Relaxed structures from a DFT study of atomic Cl adsorbed on Si-terminated C54-TiSi2(111) precovered with 8.8 Si per nm²

They can include metastable forms and reference structures, such as a clean host or a free molecule. Learned potentials proposed many of the starting structures, and made any amorphous part.

A slab (ClSi60Ti24), relaxed in rev-vdW-DF2 with the first 30 atoms held:
85
Lattice="11.8869 0 0 -3.2621 11.4608 0 0 0 22.5" pbc="T T F"
Si 0.07 2.651 6
Si 6.014 2.651 6
Si 2.945 6.471 6
Si 8.889 6.471 6
Si -0.123 10.292 6
Si 5.82 10.292 6
Si 3.042 1.896 6.934
Si 8.986 1.896 6.934
Si -0.026 5.716 6.934
Si 5.917 5.716 6.934
Si 2.849 9.536 6.934
Si 8.792 9.536 6.934
Ti 5.072 0.384 7.256
Ti 11.016 0.384 7.256
Ti 2.004 4.204 7.256
Ti 7.947 4.204 7.256
Ti -1.065 8.024 7.256
Ti 4.879 8.024 7.256
Ti -0.968 3.448 8.19
Ti 4.975 3.448 8.19
Ti 1.907 7.269 8.19
Ti 7.85 7.269 8.19
Ti -1.162 11.089 8.19
Ti 4.782 11.089 8.19
Si 1.062 1.936 8.512
Si 7.005 1.936 8.512
Si 3.937 5.757 8.512
Si 9.88 5.757 8.512
Si 0.868 9.577 8.512
Si 6.812 9.577 8.512
Si 4.015 1.184 9.436
Si 9.964 1.185 9.424
Si 0.946 5.007 9.427
Si 6.887 5.01 9.426
Si -2.121 8.825 9.426
Si 3.822 8.822 9.426
Si 2.908 3.446 9.69
Si 8.857 3.439 9.702
Si -0.155 7.262 9.7
Si 5.79 7.264 9.705
Si 2.725 11.079 9.705
Si 8.661 11.082 9.7
Si -0.045 2.654 10.681
Si 5.918 2.652 10.707
Si 2.837 6.476 10.684
Si 8.779 6.476 10.679
Si -0.235 10.289 10.68
Si 5.711 10.29 10.685
Ti 2.013 1.149 10.986
Ti 7.973 1.148 10.979
Ti -1.046 4.981 10.991
Ti 4.906 4.975 11.013
Ti 1.833 8.804 10.989
Ti 7.773 8.798 10.987
Ti 10.88 0.389 11.936
Ti 1.846 4.218 11.924
Ti 7.814 4.215 11.929
Ti -1.21 8.02 11.925
Ti 4.74 8.025 11.936
Ti 4.929 0.385 11.964
Si 3.862 2.755 12.096
Si 9.864 2.744 12.181
Si 0.853 6.573 12.173
Si 6.805 6.575 12.171
Si -2.214 10.37 12.163
Si 3.734 10.386 12.188
Si 0.969 1.922 13.194
Si 7.027 1.953 13.204
Si 3.817 5.716 13.194
Si 9.775 5.721 13.198
Si 0.763 9.527 13.195
Si 6.712 9.523 13.201
Si 2.833 0.408 13.534
Si 8.819 0.395 13.573
Si -0.209 4.248 13.577
Si 5.751 4.261 13.585
Si 2.675 8.064 13.565
Si 8.627 8.072 13.571
Si 4.852 1.945 14.179
Si 10.755 1.962 14.348
Si 1.724 5.79 14.345
Si 7.676 5.788 14.339
Si -1.327 9.608 14.34
Si 4.621 9.597 14.359
Cl 4.823 1.786 16.264

A slab (ClSi60Ti24), relaxed in rev-vdW-DF2 with the first 30 atoms held:
85
Lattice="11.8869 0 0 -3.2621 11.4608 0 0 0 22.5" pbc="T T F"
Si 0.07 2.651 6
Si 6.014 2.651 6
Si 2.945 6.471 6
Si 8.889 6.471 6
Si -0.123 10.292 6
Si 5.82 10.292 6
Si 3.042 1.896 6.934
Si 8.986 1.896 6.934
Si -0.026 5.716 6.934
Si 5.917 5.716 6.934
Si 2.849 9.536 6.934
Si 8.792 9.536 6.934
Ti 5.072 0.384 7.256
Ti 11.016 0.384 7.256
Ti 2.004 4.204 7.256
Ti 7.947 4.204 7.256
Ti -1.065 8.024 7.256
Ti 4.879 8.024 7.256
Ti -0.968 3.448 8.19
Ti 4.975 3.448 8.19
Ti 1.907 7.269 8.19
Ti 7.85 7.269 8.19
Ti -1.162 11.089 8.19
Ti 4.782 11.089 8.19
Si 1.062 1.936 8.512
Si 7.005 1.936 8.512
Si 3.937 5.757 8.512
Si 9.88 5.757 8.512
Si 0.868 9.577 8.512
Si 6.812 9.577 8.512
Si 4.016 1.185 9.425
Si 9.959 1.185 9.427
Si 0.949 5.013 9.429
Si 6.878 5.007 9.43
Si -2.121 8.824 9.425
Si 3.825 8.826 9.418
Si 2.913 3.442 9.706
Si 8.854 3.446 9.702
Si -0.157 7.256 9.698
Si 5.787 7.269 9.722
Si 2.716 11.083 9.688
Si 8.665 11.081 9.7
Si -0.036 2.649 10.68
Si 5.899 2.651 10.682
Si 2.855 6.506 10.71
Si 8.78 6.468 10.689
Si -0.237 10.29 10.682
Si 5.727 10.295 10.675
Ti 1.812 8.809 10.928
Ti 2.026 1.15 10.987
Ti 7.957 1.145 10.982
Ti -1.038 4.978 10.998
Ti 4.894 4.98 11.012
Ti 7.776 8.792 10.989
Ti 4.925 0.36 11.931
Ti 10.879 0.38 11.928
Ti 1.862 4.209 11.94
Ti 7.794 4.203 11.937
Ti -1.189 8.021 11.933
Ti 4.743 8.029 11.977
Si 9.854 2.729 12.149
Si 3.718 10.355 12.1
Si 3.924 2.731 12.175
Si 0.881 6.6 12.158
Si 6.799 6.565 12.182
Si -2.205 10.37 12.167
Si 0.97 1.851 13.207
Si 6.882 1.898 13.19
Si 3.802 5.732 13.239
Si 9.766 5.712 13.196
Si 6.775 9.562 13.211
Si 0.906 9.321 13.297
Si 2.866 0.372 13.576
Si 8.803 0.455 13.558
Si -0.247 4.176 13.553
Si 5.716 4.236 13.582
Si 8.636 8.06 13.59
Si 4.64 9.679 14.226
Si 4.79 1.942 14.345
Si 10.754 1.95 14.332
Si 1.639 5.642 14.253
Si 7.673 5.781 14.349
Si 2.777 7.99 14.287
Si -1.273 9.568 14.303
Cl 2.946 7.811 16.413
